Relaxed surfaces of Cs4Br3CN (R3m)

Miller indices refer to the conventional cell with roughly a = 12.2 Å, c = 7.5 Å. A slab's termination, or an adsorbate's site, needn't be the most stable one. Unless it was free, the lattice is the bulk crystal's, which may come from another functional.

A (31-42) slab (15 Br, 5 C, 20 Cs and 5 N atoms), relaxed in r2SCAN with the first 15 atoms held:
45
Lattice="7.4135 0 0 -2.1046 18.7927 0 0 0 27.9576" pbc="T T F"
C 5.501 11.467 11.968
Br 2.804 7.783 12.833
Cs 6.497 7.861 12.805
Br 5.458 17.196 12.813
Cs 1.738 17.182 12.894
N 0.063 3.994 13.576
Cs 4.075 4.482 13.983
Cs -0.761 13.866 13.973
Br 2.961 13.867 13.974
C 0.467 4.837 14.28
Cs 1.463 1.231 15.116
Br 5.183 1.154 15.144
Br 0.424 10.566 15.125
Cs 4.118 10.552 15.206
N 0.338 16.157 15.887
Br 3.302 11.762 8.31
Cs -0.439 11.664 8.356
Cs 4.156 8.367 9.332
C 3.828 17.836 9.298
Br 0.484 8.406 9.387
Cs -0.263 17.815 9.415
N 2.826 17.697 9.887
Br 0.367 14.432 10.457
Cs 4.056 14.563 10.506
Br 5.188 5.095 10.559
Cs 1.44 5.102 10.694
N 5.271 10.471 11.398
Cs 6.166 1.671 11.588
Br 2.508 1.758 11.652
Cs 1.825 11.114 11.699
Br 5.276 7.212 16.277
Cs 1.586 7.294 16.313
Cs 4.583 16.55 16.321
C 1.1 16.664 16.616
Cs 1.663 13.263 17.357
Br 2.979 3.861 17.477
Cs 6.73 3.916 17.458
Br 5.38 13.17 17.487
N 2.329 10.306 18.33
Br 0.143 0.518 18.505
Cs 3.835 0.512 18.52
Cs -0.845 9.874 18.578
C 3.159 9.58 18.721
Cs 3.8 6.538 19.734
Br 0.107 6.594 19.751

A (31-42) slab (15 Br, 5 C, 20 Cs and 5 N atoms), relaxed in r2SCAN with the first 17 atoms held:
45
Lattice="7.4135 0 0 -2.1046 18.7927 0 0 0 27.2572" pbc="T T F"
Cs 4.118 14.491 12.042
Cs 1.463 5.019 12.132
Br 5.183 5.033 12.051
Br 0.424 14.413 12.07
N 5.097 10.624 12.813
Br 2.686 1.704 13.212
Cs 6.377 1.703 13.211
Cs 1.696 11.111 13.221
C 5.501 11.467 13.518
Br 2.804 7.783 14.382
Cs 6.497 7.861 14.354
Cs 1.738 17.182 14.444
Br 5.458 17.196 14.363
N 0.063 3.994 15.125
Cs 4.075 4.482 15.532
Cs -0.761 13.866 15.523
Br 2.961 13.867 15.523
C 3.597 5.625 8.515
Cs -0.488 5.644 8.628
Br 5.599 15.049 8.637
Cs 1.911 15.116 8.642
N 2.599 5.563 9.124
Br 0.165 2.326 9.768
Cs 3.868 2.386 9.772
Br 2.82 11.794 9.792
Cs -0.917 11.757 9.904
N 2.113 17.942 10.239
Cs 3.801 8.308 10.812
Cs -1.026 17.776 10.847
Br 0.144 8.397 10.876
C 2.889 17.642 11.062
C 0.392 4.924 15.755
Cs 1.585 1.189 16.646
Br 0.625 10.545 16.705
Cs 4.376 10.564 16.704
Br 5.305 1.133 16.788
N 0.081 16.959 17.511
Cs 1.577 7.198 17.824
Br 5.273 7.167 17.817
Cs 4.316 16.531 17.784
C 0.901 16.255 17.958
Br 2.394 3.866 18.932
Cs 6.102 3.89 18.967
Cs 1.481 13.212 18.967
Br 5.201 13.245 18.986

A (11-23) slab (15 Br, 5 C, 20 Cs and 5 N atoms), relaxed in r2SCAN with the first 15 atoms held:
45
Lattice="7.4135 0 0 2.3795 18.431 0 0 0 28.1555" pbc="T T F"
C 5.226 5.101 12.184
Cs 3.843 1.821 12.931
Br 7.563 1.898 12.904
Br 5.066 11.103 12.894
Cs 8.757 11.103 12.893
N 4.822 17.133 13.464
Cs 3.843 7.844 14.132
Br 7.563 7.783 14.078
Cs 8.834 17.009 14.087
C 5.226 16.918 14.541
Br 2.686 4.489 15.251
Cs 6.377 4.49 15.25
Cs 3.843 13.638 15.288
Br 7.563 13.716 15.261
N 2.442 10.52 15.821
Br 4.73 14.943 8.277
Cs 8.405 14.991 8.343
Br 2.504 2.607 9.474
Cs 6.165 2.633 9.524
C 7.023 11.417 9.495
Cs 3.669 11.743 9.506
N 7.89 12.2 9.565
Cs 3.947 17.696 10.466
Br 2.643 8.441 10.641
Cs 6.325 8.378 10.639
Br 7.644 17.698 10.56
N 5.932 5.247 11.262
Cs 1.71 5.168 11.796
Br 2.557 14.403 11.839
Cs 6.226 14.416 11.774
Cs 1.247 1.241 16.444
Br 4.971 1.172 16.416
Cs 6.538 10.421 16.388
C 3.092 10.407 16.789
Cs 1.346 7.012 17.596
Br 5.073 7.127 17.613
Br 2.626 16.326 17.552
Cs 6.334 16.306 17.589
N 7.521 3.869 18.261
Cs 4.43 3.796 18.741
Cs 9.012 13.002 18.676
C 1.116 3.782 18.849
Br 5.303 13.044 18.765
Br 8.125 9.738 19.825
Cs 4.433 9.793 19.878
